Relaxed structures: Cmcm MgTi2O5(001) on P63/mmc BaAgSb(10-10)

5 cells of MgTi2O5(001) on 2 of BaAgSb(10-10), with [010] along [1-210]; the film is strained by −0.2% and −1.3% in the plane and +0.7% along its normal. The learned potential PET-MAD placed the film on the substrate, for up to three pairs of terminations. DFT then relaxed up to 6 Å on each side of the interface, with the rest of the substrate held and the rest of the film rigid, and the same atoms of each slab alone.

The interface (24 Ag, 24 Ba, 20 Mg, 100 O, 24 Sb and 40 Ti atoms), relaxed in r2SCAN+rVV10:
232
Lattice="-9.6881 0 0 -4.8441 -9.2083 0 0 0 60.48" pbc="T T F"
Ag -7.264 -2.308 7.128
Ag -2.42 -2.308 7.128
Sb -9.686 -2.309 8.19
Sb -4.842 -2.309 8.19
Ba -7.265 -4.6 9.678
Ba -2.421 -4.6 9.678
Ba -7.262 -0.005 9.676
Ba -2.418 -0.005 9.676
Sb -9.685 -6.907 10.929
Sb -4.841 -6.907 10.929
Ag -9.687 -2.301 10.992
Ag -4.843 -2.301 10.992
Ag -12.105 -6.907 12.412
Ag -7.261 -6.907 12.412
Sb -7.266 -2.302 12.392
Sb -2.422 -2.302 12.392
Ba -9.688 -4.604 13.796
Ba -4.844 -4.604 13.796
Ba -4.844 0 13.796
Ba 0 0 13.796
Sb -12.11 -6.906 15.194
Sb -7.266 -6.906 15.194
Ag -7.266 -2.302 15.194
Ag -2.422 -2.302 15.194
Ag -9.688 -6.906 16.593
Ag -4.844 -6.906 16.593
Sb -9.688 -2.302 16.593
Sb -4.844 -2.302 16.593
Ba -7.266 -4.604 17.991
Ba -2.422 -4.604 17.991
Ba -7.266 0 17.991
Ba -2.422 0 17.991
Sb -9.688 -6.906 19.389
Sb -4.844 -6.906 19.389
Ag -9.688 -2.302 19.389
Ag -4.844 -2.302 19.389
Ag -12.11 -6.906 20.788
Ag -7.266 -6.906 20.788
Sb -7.266 -2.302 20.788
Sb -2.422 -2.302 20.788
Ba -9.688 -4.604 22.186
Ba -4.844 -4.604 22.186
Ba -4.844 0 22.186
Ba 0 0 22.186
Sb -12.11 -6.906 23.584
Sb -7.266 -6.906 23.584
Ag -7.266 -2.302 23.584
Ag -2.422 -2.302 23.584
Ag -9.688 -6.906 24.983
Ag -4.844 -6.906 24.983
Sb -9.688 -2.302 24.983
Sb -4.844 -2.302 24.983
Ba -7.266 -4.604 26.381
Ba -2.422 -4.604 26.381
Ba -7.266 0 26.381
Ba -2.422 0 26.381
Sb -9.687 -6.922 27.765
Sb -4.842 -6.89 27.764
Ag -9.677 -2.305 27.78
Ag -4.829 -2.305 27.799
Ag -12.111 -6.928 29.122
Ag -7.267 -6.886 29.12
Sb -7.231 -2.306 29.258
Sb -2.42 -2.306 29.251
Ba -9.655 -4.595 30.444
Ba -9.655 -0.014 30.436
Ba -9.668 -9.189 30.622
Ba -4.823 -4.631 30.629
Sb -7.143 -7.014 31.869
Sb -11.989 -6.807 31.873
Ag -4.586 -7.237 33.084
Ag -9.431 -6.605 33.08
O -5.911 -4.161 34.742
O -10.762 -2.332 34.74
O -5.912 -0.5 34.741
Mg -11.492 -7.867 34.787
O -5.872 -7.867 34.816
O -10.716 -6.005 34.82
Mg -6.65 -6.003 34.787
Mg -11.418 -4.178 34.86
Mg -6.571 -2.331 34.881
Mg -1.728 -0.485 34.862
O -12.973 -7.848 36.042
O -8.129 -6.019 36.043
O -3.283 -4.189 35.996
O -8.134 -2.33 35.996
O -3.283 -0.47 35.995
Ti -5.033 -4.18 36.45
Ti -9.876 -2.332 36.469
Ti -5.033 -0.482 36.45
O -10.382 -7.861 36.612
Ti -5.024 -7.848 36.557
Ti -9.868 -6.023 36.559
O -5.538 -6.011 36.611
O -10.368 -4.169 36.632
O -5.517 -2.331 36.62
O -0.68 -0.494 36.631
O -6.766 -7.854 37.837
O -11.611 -6.016 37.837
O -6.78 -4.17 37.817
O -1.95 -2.331 37.816
O -6.78 -0.492 37.816
Ti -12.131 -7.863 37.892
Ti -7.286 -6.008 37.892
Ti -2.464 -4.17 37.892
Ti -7.301 -2.331 37.892
Ti -2.464 -0.492 37.891
O -4.184 -4.182 38.316
O -9.027 -2.335 38.318
O -4.184 -0.488 38.315
O -4.169 -7.859 38.357
O -9.013 -6.022 38.359
O -11.316 -7.859 39.712
Mg -5.624 -7.855 39.71
Mg -10.469 -6.01 39.711
O -6.472 -6.008 39.712
O -11.328 -4.167 39.707
Mg -5.612 -4.167 39.693
Mg -10.46 -2.328 39.693
O -6.482 -2.329 39.704
Mg -5.612 -0.489 39.693
O -1.64 -0.491 39.707
O -4.183 -7.798 41.078
O -9.027 -5.956 41.078
O -4.183 -4.114 41.078
O -9.027 -2.273 41.078
O -4.183 -0.431 41.078
Ti -12.136 -7.86 41.542
Ti -7.292 -6.018 41.542
Ti -2.448 -4.176 41.542
Ti -7.292 -2.335 41.542
Ti -2.448 -0.493 41.542
O -6.762 -7.853 41.59
O -11.606 -6.011 41.59
O -6.762 -4.169 41.59
O -1.918 -2.328 41.59
O -6.762 -0.486 41.59
O -10.389 -7.839 42.848
O -5.545 -5.997 42.848
O -10.389 -4.156 42.848
O -5.545 -2.314 42.848
O -0.701 -0.472 42.848
Ti -5.016 -7.829 42.897
Ti -9.86 -5.987 42.897
Ti -5.016 -4.146 42.897
Ti -9.86 -2.304 42.897
Ti -5.016 -0.463 42.897
O -12.968 -7.891 43.356
O -8.124 -6.049 43.356
O -3.28 -4.207 43.356
O -8.124 -2.366 43.356
O -3.28 -0.524 43.356
Mg -11.534 -7.852 44.728
O -5.84 -7.846 44.727
O -10.684 -6.005 44.727
Mg -6.69 -6.01 44.728
Mg -11.534 -4.168 44.728
O -5.84 -4.163 44.727
O -10.684 -2.322 44.727
Mg -6.69 -2.327 44.728
O -5.84 -0.48 44.727
Mg -1.846 -0.485 44.728
O -12.968 -7.893 46.098
O -8.124 -6.051 46.098
O -3.28 -4.21 46.098
O -8.124 -2.368 46.098
O -3.28 -0.526 46.098
O -10.389 -7.839 46.607
Ti -5.016 -7.83 46.556
Ti -9.86 -5.988 46.556
O -5.544 -5.997 46.607
O -10.389 -4.156 46.607
Ti -5.016 -4.146 46.556
Ti -9.86 -2.305 46.556
O -5.544 -2.314 46.607
Ti -5.016 -0.463 46.556
O -0.7 -0.472 46.607
Ti -12.136 -7.861 47.913
O -6.762 -7.853 47.864
O -11.606 -6.011 47.864
Ti -7.292 -6.02 47.913
O -6.762 -4.17 47.864
Ti -2.448 -4.178 47.913
Ti -7.292 -2.336 47.913
O -1.918 -2.328 47.864
O -6.762 -0.486 47.864
Ti -2.448 -0.495 47.913
O -4.183 -7.798 48.376
O -9.027 -5.957 48.376
O -4.183 -4.115 48.376
O -9.027 -2.273 48.376
O -4.183 -0.432 48.376
Mg -5.644 -7.854 49.707
Mg -10.488 -6.013 49.707
Mg -5.644 -4.171 49.707
Mg -10.488 -2.33 49.707
Mg -5.644 -0.488 49.707
O -11.324 -7.855 49.759
O -6.48 -6.013 49.759
O -11.324 -4.172 49.759
O -6.48 -2.33 49.759
O -1.636 -0.488 49.759
O -4.162 -7.865 51.079
O -9.006 -6.023 51.079
O -4.162 -4.182 51.079
O -9.006 -2.34 51.079
O -4.162 -0.498 51.079
O -6.744 -7.858 51.62
O -11.588 -6.016 51.62
O -6.744 -4.175 51.62
O -1.899 -2.333 51.62
O -6.744 -0.491 51.62
Ti -12.065 -7.858 51.695
Ti -7.221 -6.017 51.695
Ti -2.377 -4.175 51.695
Ti -7.221 -2.333 51.695
Ti -2.377 -0.492 51.695
Ti -4.954 -7.863 52.733
Ti -9.798 -6.021 52.733
Ti -4.954 -4.179 52.733
Ti -9.798 -2.338 52.733
Ti -4.954 -0.496 52.733
O -10.357 -7.86 52.928
O -5.513 -6.019 52.928
O -10.357 -4.177 52.928
O -5.513 -2.335 52.928
O -0.669 -0.494 52.928
O -12.992 -7.855 53.363
O -8.148 -6.014 53.363
O -3.304 -4.172 53.363
O -8.148 -2.33 53.363
O -3.304 -0.489 53.363

The strained slab of Cmcm MgTi2O5(001) alone (20 Mg, 100 O and 40 Ti atoms), relaxed in r2SCAN+rVV10:
160
Lattice="-9.6881 0 0 -4.8441 -9.2083 0 0 0 32" pbc="T T F"
O -5.906 -7.86 6.708
O -10.75 -6.018 6.708
O -5.906 -4.176 6.708
O -10.75 -2.335 6.708
O -5.906 -0.493 6.708
Mg -11.384 -7.86 6.831
Mg -6.54 -6.018 6.831
Mg -11.384 -4.176 6.831
Mg -6.54 -2.335 6.831
Mg -1.696 -0.493 6.831
O -12.954 -7.858 7.942
O -8.11 -6.016 7.942
O -3.266 -4.175 7.942
O -8.11 -2.333 7.942
O -3.266 -0.491 7.942
Ti -5.009 -7.86 8.415
Ti -9.853 -6.018 8.415
Ti -5.009 -4.176 8.415
Ti -9.853 -2.335 8.415
Ti -5.009 -0.493 8.415
O -10.34 -7.86 8.57
O -5.496 -6.018 8.57
O -10.34 -4.176 8.57
O -5.496 -2.335 8.57
O -0.652 -0.493 8.57
Ti -12.131 -7.859 9.835
O -6.765 -7.858 9.758
O -11.609 -6.017 9.758
Ti -7.287 -6.017 9.835
O -6.765 -4.175 9.758
Ti -2.443 -4.175 9.835
Ti -7.287 -2.333 9.835
O -1.921 -2.333 9.758
O -6.765 -0.492 9.758
Ti -2.443 -0.492 9.835
O -4.165 -7.863 10.265
O -9.009 -6.021 10.266
O -4.165 -4.179 10.265
O -9.009 -2.338 10.265
O -4.165 -0.496 10.265
O -11.314 -7.857 11.646
Mg -5.606 -7.855 11.631
Mg -10.45 -6.014 11.631
O -6.47 -6.015 11.646
O -11.314 -4.173 11.646
Mg -5.606 -4.172 11.631
Mg -10.45 -2.33 11.631
O -6.47 -2.332 11.646
Mg -5.606 -0.489 11.631
O -1.626 -0.49 11.646
O -4.176 -7.8 13.016
O -9.021 -5.958 13.016
O -4.176 -4.117 13.016
O -9.021 -2.275 13.016
O -4.176 -0.433 13.016
Ti -12.129 -7.862 13.479
O -6.755 -7.855 13.528
O -11.599 -6.013 13.528
Ti -7.285 -6.02 13.479
O -6.755 -4.171 13.528
Ti -2.441 -4.178 13.479
Ti -7.285 -2.337 13.479
O -1.911 -2.33 13.528
O -6.755 -0.488 13.528
Ti -2.441 -0.495 13.479
O -10.383 -7.841 14.785
Ti -5.01 -7.831 14.835
Ti -9.854 -5.99 14.835
O -5.539 -6 14.785
O -10.383 -4.158 14.785
Ti -5.01 -4.148 14.835
Ti -9.854 -2.306 14.835
O -5.539 -2.316 14.785
Ti -5.01 -0.465 14.835
O -0.695 -0.474 14.785
O -12.961 -7.893 15.294
O -8.117 -6.051 15.294
O -3.273 -4.209 15.294
O -8.117 -2.368 15.294
O -3.273 -0.526 15.294
Mg -11.528 -7.854 16.665
O -5.834 -7.849 16.665
O -10.678 -6.007 16.665
Mg -6.684 -6.012 16.665
Mg -11.528 -4.17 16.665
O -5.834 -4.165 16.665
O -10.678 -2.324 16.665
Mg -6.684 -2.329 16.665
O -5.833 -0.482 16.665
Mg -1.839 -0.487 16.665
O -12.962 -7.895 18.036
O -8.117 -6.053 18.036
O -3.273 -4.212 18.036
O -8.117 -2.37 18.036
O -3.273 -0.528 18.036
O -10.382 -7.841 18.545
Ti -5.01 -7.832 18.494
Ti -9.854 -5.99 18.494
O -5.538 -5.999 18.545
O -10.382 -4.158 18.545
Ti -5.01 -4.148 18.494
Ti -9.854 -2.307 18.494
O -5.538 -2.316 18.545
Ti -5.009 -0.465 18.494
O -0.694 -0.474 18.545
O -6.755 -7.855 19.802
O -11.599 -6.013 19.802
O -6.755 -4.172 19.802
O -1.911 -2.33 19.802
O -6.755 -0.488 19.802
Ti -12.129 -7.863 19.851
Ti -7.285 -6.022 19.851
Ti -2.441 -4.18 19.851
Ti -7.285 -2.338 19.851
Ti -2.441 -0.497 19.851
O -4.176 -7.801 20.314
O -9.02 -5.959 20.314
O -4.176 -4.117 20.314
O -9.02 -2.276 20.314
O -4.176 -0.434 20.314
Mg -5.638 -7.857 21.644
Mg -10.482 -6.015 21.644
Mg -5.638 -4.173 21.644
Mg -10.482 -2.332 21.644
Mg -5.637 -0.49 21.644
O -11.317 -7.857 21.696
O -6.473 -6.016 21.696
O -11.317 -4.174 21.696
O -6.473 -2.332 21.696
O -1.629 -0.491 21.696
O -4.155 -7.867 23.017
O -8.999 -6.026 23.017
O -4.155 -4.184 23.017
O -8.999 -2.342 23.017
O -4.155 -0.5 23.017
Ti -12.059 -7.861 23.633
O -6.737 -7.86 23.558
O -11.581 -6.018 23.558
Ti -7.214 -6.019 23.633
O -6.737 -4.177 23.558
Ti -2.37 -4.177 23.633
Ti -7.214 -2.336 23.633
O -1.893 -2.335 23.558
O -6.737 -0.493 23.558
Ti -2.37 -0.494 23.633
Ti -4.947 -7.865 24.671
Ti -9.791 -6.023 24.671
Ti -4.947 -4.181 24.671
Ti -9.791 -2.34 24.671
Ti -4.947 -0.498 24.671
O -10.351 -7.862 24.866
O -5.507 -6.021 24.866
O -10.351 -4.179 24.866
O -5.507 -2.337 24.866
O -0.662 -0.496 24.866
O -12.985 -7.858 25.301
O -8.141 -6.016 25.301
O -3.297 -4.174 25.301
O -8.141 -2.333 25.301
O -3.297 -0.491 25.301

The interface (24 Ag, 24 Ba, 20 Mg, 100 O, 24 Sb and 40 Ti atoms), relaxed in r2SCAN+rVV10:
232
Lattice="-9.6881 0 0 -4.8441 -9.2083 0 0 0 60.48" pbc="T T F"
Ag -7.264 -2.308 7.131
Ag -2.42 -2.308 7.131
Sb -9.686 -2.309 8.194
Sb -4.842 -2.309 8.194
Ba -7.265 -4.6 9.682
Ba -2.421 -4.6 9.682
Ba -7.262 -0.005 9.68
Ba -2.418 -0.005 9.68
Sb -9.685 -6.907 10.933
Sb -4.841 -6.907 10.933
Ag -9.687 -2.301 10.996
Ag -4.843 -2.301 10.996
Ag -12.105 -6.907 12.416
Ag -7.261 -6.907 12.416
Sb -7.266 -2.302 12.395
Sb -2.422 -2.302 12.395
Ba -9.688 -4.604 13.8
Ba -4.844 -4.604 13.8
Ba -4.844 0 13.8
Ba 0 0 13.8
Sb -12.11 -6.906 15.198
Sb -7.266 -6.906 15.198
Ag -7.266 -2.302 15.198
Ag -2.422 -2.302 15.198
Ag -9.688 -6.906 16.596
Ag -4.844 -6.906 16.596
Sb -9.688 -2.302 16.596
Sb -4.844 -2.302 16.596
Ba -7.266 -4.604 17.995
Ba -2.422 -4.604 17.995
Ba -7.266 0 17.995
Ba -2.422 0 17.995
Sb -9.688 -6.906 19.393
Sb -4.844 -6.906 19.393
Ag -9.688 -2.302 19.393
Ag -4.844 -2.302 19.393
Ag -12.11 -6.906 20.791
Ag -7.266 -6.906 20.791
Sb -7.266 -2.302 20.791
Sb -2.422 -2.302 20.791
Ba -9.688 -4.604 22.19
Ba -4.844 -4.604 22.19
Ba -4.844 0 22.19
Ba 0 0 22.19
Sb -12.11 -6.906 23.588
Sb -7.266 -6.906 23.588
Ag -7.266 -2.302 23.588
Ag -2.422 -2.302 23.588
Ag -9.688 -6.906 24.986
Ag -4.844 -6.906 24.986
Sb -9.688 -2.302 24.986
Sb -4.844 -2.302 24.986
Ba -7.266 -4.604 26.385
Ba -2.422 -4.604 26.385
Ba -7.266 0 26.385
Ba -2.422 0 26.385
Sb -9.689 -6.893 27.777
Sb -4.844 -6.907 27.784
Ag -9.69 -2.315 27.798
Ag -4.846 -2.299 27.786
Ag -12.105 -6.938 29.146
Ag -7.271 -6.875 29.147
Sb -7.279 -2.297 29.242
Sb -2.414 -2.305 29.237
Ba -4.853 -4.562 30.505
Ba -4.842 -0.016 30.504
Ba -9.685 -4.606 30.645
Ba -0.012 -0.005 30.566
Sb -12.086 -6.854 31.913
Sb -7.333 -6.902 31.902
Ag -4.893 -6.721 32.867
Ag -9.754 -7.292 33.139
O -9.403 -5.587 34.726
O -4.516 -3.837 34.688
O -9.361 -1.975 34.693
O -4.516 -0.071 34.687
O -4.577 -7.739 34.8
O -2.302 -1.974 35.145
Ti -12.544 -7.518 35.245
O -12.034 -5.643 35.247
O -7.154 -3.819 35.155
O -7.144 -0.161 35.176
O -7.184 -7.517 35.301
Ti -7.71 -5.666 35.292
Ti -2.877 -3.817 35.355
Ti -7.721 -1.988 35.355
Ti -2.87 -0.135 35.362
O -10.766 -7.506 36.437
Ti -10.294 -5.65 36.435
Ti -5.45 -3.827 36.381
Ti -10.296 -1.976 36.385
Ti -5.463 -0.14 36.402
Ti -5.422 -7.518 36.495
O -5.906 -5.664 36.451
O -10.769 -3.808 36.492
O -5.921 -1.986 36.466
O -1.09 -0.162 36.532
O -13.326 -7.44 36.988
O -8.501 -5.655 36.984
O -3.678 -3.777 37.001
O -8.514 -1.986 37.001
O -3.685 -0.199 37.004
O -6.213 -7.51 38.348
O -11.038 -5.668 38.331
O -6.194 -3.828 38.322
O -1.35 -1.995 38.343
O -6.198 -0.139 38.316
Mg -11.883 -7.506 38.362
Mg -7.043 -5.659 38.366
Mg -2.191 -3.821 38.377
Mg -7.03 -1.99 38.375
Mg -2.194 -0.165 38.379
O -13.341 -7.568 39.709
O -8.497 -5.727 39.709
O -3.653 -3.885 39.709
O -8.497 -2.043 39.709
O -3.653 -0.202 39.709
O -10.762 -7.514 40.218
Ti -5.389 -7.505 40.167
Ti -10.233 -5.663 40.167
O -5.918 -5.673 40.218
O -10.762 -3.831 40.218
Ti -5.389 -3.821 40.167
Ti -10.233 -1.98 40.167
O -5.918 -1.989 40.218
Ti -5.389 -0.138 40.167
O -1.073 -0.148 40.218
Ti -12.509 -7.536 41.524
O -7.135 -7.528 41.475
O -11.979 -5.686 41.475
Ti -7.665 -5.695 41.524
Ti -2.821 -3.853 41.524
O -7.135 -3.845 41.475
Ti -7.665 -2.011 41.524
O -2.291 -2.003 41.475
O -7.135 -0.161 41.475
Ti -2.821 -0.17 41.524
O -4.556 -7.474 41.987
O -9.4 -5.632 41.987
O -4.556 -3.79 41.987
O -9.4 -1.949 41.987
O -4.556 -0.107 41.987
O -11.688 -7.523 43.357
Mg -5.991 -7.517 43.356
Mg -10.835 -5.676 43.356
O -6.844 -5.681 43.357
O -11.688 -3.839 43.357
Mg -5.991 -3.834 43.356
O -6.844 -1.998 43.357
Mg -1.147 -1.992 43.356
Mg -5.991 -0.15 43.356
O -2 -0.156 43.357
O -4.556 -7.473 44.728
O -9.4 -5.631 44.728
O -4.556 -3.79 44.728
O -9.4 -1.948 44.728
O -4.556 -0.106 44.728
Ti -12.509 -7.535 45.191
O -7.135 -7.528 45.239
O -11.979 -5.686 45.239
Ti -7.665 -5.693 45.191
Ti -2.821 -3.852 45.191
O -7.135 -3.845 45.239
Ti -7.665 -2.01 45.191
O -2.291 -2.003 45.239
O -7.135 -0.161 45.239
Ti -2.821 -0.168 45.191
O -10.763 -7.514 46.497
Ti -5.389 -7.505 46.547
Ti -10.233 -5.663 46.547
O -5.919 -5.673 46.497
O -10.763 -3.831 46.497
Ti -5.389 -3.821 46.547
Ti -10.233 -1.98 46.547
O -5.919 -1.989 46.497
Ti -5.389 -0.138 46.547
O -1.075 -0.148 46.497
O -13.341 -7.566 47.005
O -8.497 -5.724 47.005
O -3.653 -3.882 47.005
O -8.497 -2.041 47.005
O -3.653 -0.199 47.005
Mg -11.907 -7.527 48.377
O -6.213 -7.522 48.377
O -11.057 -5.68 48.377
Mg -7.063 -5.685 48.377
O -6.213 -3.838 48.377
Mg -2.219 -3.844 48.377
Mg -7.063 -2.002 48.377
O -1.369 -1.997 48.377
O -6.213 -0.155 48.377
Mg -2.219 -0.16 48.377
O -13.341 -7.516 49.75
O -8.497 -5.675 49.75
O -3.653 -3.833 49.75
O -8.497 -1.991 49.75
O -3.653 -0.15 49.75
Ti -5.369 -7.52 50.184
Ti -10.213 -5.678 50.184
Ti -5.369 -3.836 50.184
Ti -10.213 -1.995 50.184
Ti -5.369 -0.153 50.184
O -10.736 -7.519 50.261
O -5.891 -5.678 50.261
O -10.736 -3.836 50.261
O -5.891 -1.994 50.261
O -1.047 -0.153 50.261
O -7.167 -7.518 51.446
O -12.011 -5.677 51.446
O -7.167 -3.835 51.446
O -2.323 -1.993 51.446
O -7.167 -0.152 51.446
Ti -12.495 -7.519 51.607
Ti -7.651 -5.677 51.607
Ti -2.807 -3.835 51.607
Ti -7.651 -1.994 51.607
Ti -2.807 -0.152 51.607
O -4.55 -7.521 52.075
O -9.394 -5.679 52.075
O -4.55 -3.837 52.075
O -9.394 -1.996 52.075
O -4.55 -0.154 52.075
Mg -6.12 -7.516 53.184
Mg -10.964 -5.674 53.184
Mg -6.12 -3.832 53.184
Mg -1.276 -1.99 53.184
Mg -6.12 -0.149 53.184
O -11.596 -7.516 53.316
O -6.752 -5.674 53.316
O -11.596 -3.833 53.316
O -6.752 -1.991 53.316
O -1.908 -0.149 53.316

The strained slab of Cmcm MgTi2O5(001) alone (20 Mg, 100 O and 40 Ti atoms), relaxed in r2SCAN+rVV10:
160
Lattice="-9.6881 0 0 -4.8441 -9.2083 0 0 0 32" pbc="T T F"
O -4.534 -7.504 6.707
O -9.378 -5.662 6.707
O -4.534 -3.821 6.707
O -9.378 -1.979 6.707
O -4.534 -0.137 6.707
O -7.174 -7.501 7.169
O -12.018 -5.66 7.169
O -7.174 -3.818 7.169
O -2.33 -1.976 7.169
O -7.174 -0.135 7.17
Ti -12.579 -7.5 7.342
Ti -7.735 -5.659 7.341
Ti -2.891 -3.817 7.342
Ti -7.735 -1.976 7.342
Ti -2.891 -0.134 7.341
Ti -5.458 -7.503 8.377
Ti -10.302 -5.661 8.377
Ti -5.458 -3.819 8.376
Ti -10.302 -1.977 8.376
Ti -5.459 -0.136 8.377
O -10.77 -7.502 8.459
O -5.926 -5.661 8.459
O -10.77 -3.819 8.459
O -5.926 -1.978 8.459
O -1.082 -0.136 8.459
O -13.364 -7.497 8.994
O -8.52 -5.655 8.994
O -3.675 -3.814 8.994
O -8.52 -1.973 8.994
O -3.676 -0.131 8.994
O -6.199 -7.504 10.312
O -11.043 -5.663 10.312
O -6.199 -3.821 10.313
O -1.355 -1.979 10.312
O -6.199 -0.138 10.312
Mg -11.875 -7.505 10.362
Mg -7.031 -5.664 10.362
Mg -2.186 -3.822 10.362
Mg -7.031 -1.981 10.362
Mg -2.187 -0.139 10.362
O -13.342 -7.561 11.692
O -8.498 -5.72 11.692
O -3.654 -3.878 11.692
O -8.498 -2.037 11.692
O -3.654 -0.195 11.692
O -10.762 -7.507 12.201
Ti -5.39 -7.498 12.15
Ti -10.234 -5.656 12.15
O -5.918 -5.666 12.201
O -10.762 -3.824 12.201
Ti -5.39 -3.815 12.15
Ti -10.234 -1.973 12.15
O -5.918 -1.982 12.201
Ti -5.39 -0.131 12.15
O -1.074 -0.141 12.201
Ti -12.51 -7.53 13.507
O -7.136 -7.521 13.458
O -11.98 -5.68 13.458
Ti -7.666 -5.688 13.507
O -7.136 -3.838 13.458
Ti -2.822 -3.846 13.507
Ti -7.666 -2.005 13.507
O -2.292 -1.996 13.458
O -7.136 -0.155 13.458
Ti -2.822 -0.163 13.507
O -4.556 -7.467 13.97
O -9.4 -5.625 13.97
O -4.556 -3.784 13.97
O -9.4 -1.942 13.97
O -4.556 -0.1 13.97
O -11.689 -7.516 15.34
Mg -5.992 -7.51 15.339
Mg -10.835 -5.669 15.339
O -6.845 -5.674 15.34
O -11.689 -3.833 15.34
Mg -5.991 -3.827 15.339
O -6.845 -1.991 15.34
Mg -1.147 -1.985 15.339
Mg -5.992 -0.144 15.339
O -2.001 -0.149 15.34
O -4.557 -7.466 16.711
O -9.401 -5.625 16.711
O -4.557 -3.783 16.711
O -9.401 -1.941 16.711
O -4.557 -0.1 16.711
Ti -12.51 -7.528 17.174
O -7.136 -7.521 17.222
O -11.98 -5.679 17.222
Ti -7.666 -5.686 17.174
O -7.136 -3.838 17.222
Ti -2.822 -3.845 17.174
Ti -7.666 -2.003 17.174
O -2.292 -1.996 17.222
O -7.136 -0.154 17.222
Ti -2.822 -0.161 17.174
O -10.763 -7.508 18.48
Ti -5.39 -7.498 18.53
Ti -10.234 -5.656 18.53
O -5.919 -5.666 18.48
O -10.763 -3.824 18.48
Ti -5.39 -3.814 18.53
Ti -10.234 -1.973 18.53
O -5.919 -1.983 18.48
Ti -5.39 -0.131 18.53
O -1.075 -0.141 18.48
O -13.342 -7.559 18.988
O -8.498 -5.717 18.988
O -3.654 -3.876 18.988
O -8.498 -2.034 18.988
O -3.654 -0.192 18.988
Mg -11.908 -7.52 20.36
O -6.214 -7.515 20.359
O -11.058 -5.673 20.359
Mg -7.064 -5.678 20.36
O -6.214 -3.832 20.359
Mg -2.22 -3.837 20.36
Mg -7.064 -1.995 20.36
O -1.37 -1.99 20.359
Mg -2.22 -0.153 20.36
O -6.214 -0.148 20.359
O -13.342 -7.51 21.733
O -8.498 -5.668 21.733
O -3.653 -3.826 21.733
O -8.498 -1.985 21.733
O -3.653 -0.143 21.733
O -10.736 -7.513 22.244
Ti -5.369 -7.513 22.167
Ti -10.213 -5.671 22.167
O -5.892 -5.671 22.244
O -10.736 -3.829 22.244
Ti -5.369 -3.83 22.167
Ti -10.213 -1.988 22.167
O -5.892 -1.988 22.244
Ti -5.369 -0.146 22.167
O -1.048 -0.146 22.244
O -7.168 -7.512 23.428
O -12.012 -5.67 23.428
O -7.168 -3.828 23.428
O -2.324 -1.987 23.428
O -7.168 -0.145 23.428
Ti -12.496 -7.512 23.59
Ti -7.651 -5.67 23.59
Ti -2.807 -3.829 23.59
Ti -7.651 -1.987 23.59
Ti -2.807 -0.145 23.59
O -4.551 -7.514 24.058
O -9.395 -5.672 24.058
O -4.551 -3.831 24.058
O -9.395 -1.989 24.058
O -4.551 -0.147 24.058
Mg -6.121 -7.509 25.167
Mg -10.965 -5.667 25.167
Mg -6.121 -3.825 25.167
Mg -1.277 -1.984 25.167
Mg -6.121 -0.142 25.167
O -11.597 -7.509 25.298
O -6.753 -5.668 25.298
O -11.597 -3.826 25.298
O -6.753 -1.984 25.298
O -1.909 -0.143 25.298
